Relaxed structures: Pnma Sr2Si(100) on R-3c Fe2O3(10-11)

1 cell of Sr2Si(100) on 2 of Fe2O3(10-11), with [010] along [1-210]; the film is strained by +0.2% and −2.5% in the plane and +0.7% along its normal. The learned potential PET-MAD placed the film on the substrate, for up to three pairs of terminations. DFT then relaxed up to 6 Å on each side of the interface, with the rest of the substrate held and the rest of the film rigid, and the same atoms of each slab alone.

The interface (44 Fe, 66 O, 12 Si and 24 Sr atoms), relaxed in r2SCAN+rVV10:
146
Lattice="4.9925 0 0 0 9.576 0 0 0 60.48" pbc="T T F"
O 1.427 3.452 7.037
O 3.924 8.24 7.037
Fe 4.925 2.819 7.791
Fe 2.429 7.607 7.791
O 3.701 1.431 7.894
O 1.205 6.219 7.894
Fe 2.179 4.597 8.232
Fe 4.676 9.385 8.232
O 4.015 4.341 8.522
O 1.519 9.129 8.522
O 0.792 2.045 9.342
O 3.288 6.832 9.342
Fe 2.459 1.177 9.439
Fe 4.955 5.965 9.439
O 1.395 4.576 9.996
O 3.891 9.364 9.996
Fe 0.003 3.211 10.577
Fe 2.499 7.999 10.577
O 3.238 2.472 10.768
O 0.742 7.26 10.768
O 1.717 0.174 11.23
O 4.213 4.963 11.23
Fe 2.49 4.228 11.59
Fe 4.987 9.016 11.59
O 1.017 2.842 12.106
O 3.513 7.63 12.106
Fe 2.496 1.468 12.468
Fe 0 6.256 12.468
O 4.225 0.705 12.826
O 1.729 5.493 12.826
O 3.263 3.248 13.299
O 0.767 8.036 13.299
Fe 0 2.485 13.658
Fe 2.496 7.273 13.658
O 1.534 1.105 14.093
O 4.03 5.893 14.093
Fe 2.496 4.512 14.529
Fe 0 9.3 14.529
O 0.767 3.749 14.888
O 3.263 8.537 14.888
O 4.225 1.504 15.36
O 1.729 6.292 15.36
Fe 2.496 0.742 15.719
Fe 0 5.53 15.719
O 3.458 4.149 16.155
O 0.962 8.937 16.155
Fe 0 2.769 16.591
Fe 2.496 7.557 16.591
O 1.729 2.006 16.95
O 4.225 6.794 16.95
O 0.767 4.549 17.422
O 3.263 9.337 17.422
Fe 2.496 3.786 17.781
Fe 0 8.574 17.781
O 4.03 2.406 18.217
O 1.534 7.194 18.217
Fe 2.496 1.026 18.652
Fe 0 5.814 18.652
O 0.767 0.263 19.011
O 3.263 5.051 19.011
O 1.729 2.806 19.484
O 4.225 7.594 19.484
Fe 0 2.043 19.843
Fe 2.496 6.831 19.843
O 3.458 0.663 20.278
O 0.962 5.451 20.278
Fe 2.496 4.071 20.714
Fe 0 8.859 20.714
O 4.225 3.308 21.073
O 1.729 8.096 21.073
O 0.767 1.063 21.545
O 3.263 5.851 21.545
Fe 2.496 0.3 21.904
Fe 0 5.088 21.904
O 1.534 3.708 22.34
O 4.03 8.495 22.34
Fe 0 2.327 22.775
Fe 2.496 7.115 22.775
O 3.263 1.564 23.134
O 0.767 6.352 23.134
O 4.225 4.107 23.607
O 1.729 8.895 23.607
Fe 2.491 3.371 24.004
Fe 4.992 8.136 23.957
O 0.979 1.996 24.41
O 3.457 6.758 24.389
Fe 2.517 0.601 24.817
Fe 0.026 5.37 24.806
O 1.704 4.581 25.241
O 4.229 9.423 25.217
O 0.774 7.111 25.64
O 3.297 2.336 25.761
Fe 0.058 1.65 26.046
Fe 2.519 6.378 26.024
O 1.457 0.247 26.413
O 3.975 4.989 26.386
Fe 4.965 8.377 26.821
Fe 2.537 3.529 27.087
O 3.271 7.677 27.168
O 0.857 2.738 27.409
O 1.7 5.224 27.841
Fe 4.879 4.742 27.968
Fe 2.318 9.427 28.022
O 4.115 0.436 28.115
O 1.125 7.9 28.341
O 3.759 3.34 28.718
O 4.096 6.07 29.097
Fe 2.259 6.536 29.05
Fe 4.953 1.83 29.17
O 1.49 0.723 29.479
Sr 4.62 8.321 30.024
Sr 4.167 4.669 30.931
Si 1.853 6.65 31.586
Sr 1.999 0.362 31.816
Si 4.506 1.883 31.795
Sr 1.827 3.92 33.528
Sr 4.407 7.447 33.83
Sr 4.4 1.516 34.83
Si 1.906 9.376 35.627
Si 4.402 4.586 35.691
Sr 1.904 6.308 36.457
Sr 1.907 2.48 37.537
Sr 4.405 8.676 37.855
Sr 4.403 4.845 38.932
Si 1.906 6.565 39.7
Si 4.404 1.778 39.766
Sr 1.909 0.057 40.533
Sr 1.906 3.884 41.61
Sr 4.4 7.263 41.927
Sr 4.402 1.519 43.006
Si 4.402 4.586 43.84
Si 1.906 9.376 43.775
Sr 1.904 6.308 44.606
Sr 1.907 2.48 45.685
Sr 4.405 8.676 46.003
Sr 4.403 4.845 47.08
Si 1.906 6.565 47.849
Si 4.404 1.778 47.915
Sr 1.909 0.034 48.626
Sr 1.911 3.887 49.798
Sr 4.405 7.226 50.177
Sr 4.407 1.345 51.126
Si 1.914 9.311 51.793
Si 4.399 4.454 52.243
Sr 1.898 6.531 53.052
Sr 1.902 2.611 53.503

The strained slab of Pnma Sr2Si(100) alone (12 Si and 24 Sr atoms), relaxed in r2SCAN+rVV10:
36
Lattice="4.9925 0 0 0 9.576 0 0 0 38.4" pbc="T T F"
Sr 4.413 8.589 7.473
Sr 4.414 4.668 7.866
Si 1.916 6.746 8.719
Si 4.411 1.883 9.187
Sr 1.915 0.264 9.84
Sr 1.917 3.968 10.738
Sr 4.411 7.303 11.198
Sr 4.412 1.597 12.323
Si 4.411 4.616 13.119
Si 1.915 9.406 13.055
Sr 1.913 6.338 13.885
Sr 1.916 2.511 14.964
Sr 4.414 8.706 15.283
Sr 4.412 4.876 16.36
Si 1.915 6.595 17.128
Si 4.413 1.809 17.194
Sr 1.918 0.088 17.961
Sr 1.915 3.914 19.038
Sr 4.409 7.294 19.355
Sr 4.411 1.549 20.434
Si 1.915 9.406 21.203
Si 4.411 4.616 21.268
Sr 1.913 6.338 22.033
Sr 1.916 2.511 23.113
Sr 4.414 8.706 23.431
Sr 4.412 4.876 24.508
Si 4.413 1.809 25.343
Si 1.915 6.595 25.277
Sr 1.918 0.064 26.054
Sr 1.92 3.917 27.226
Sr 4.414 7.257 27.605
Sr 4.416 1.376 28.553
Si 1.923 9.341 29.221
Si 4.408 4.484 29.671
Sr 1.907 6.561 30.48
Sr 1.912 2.641 30.931
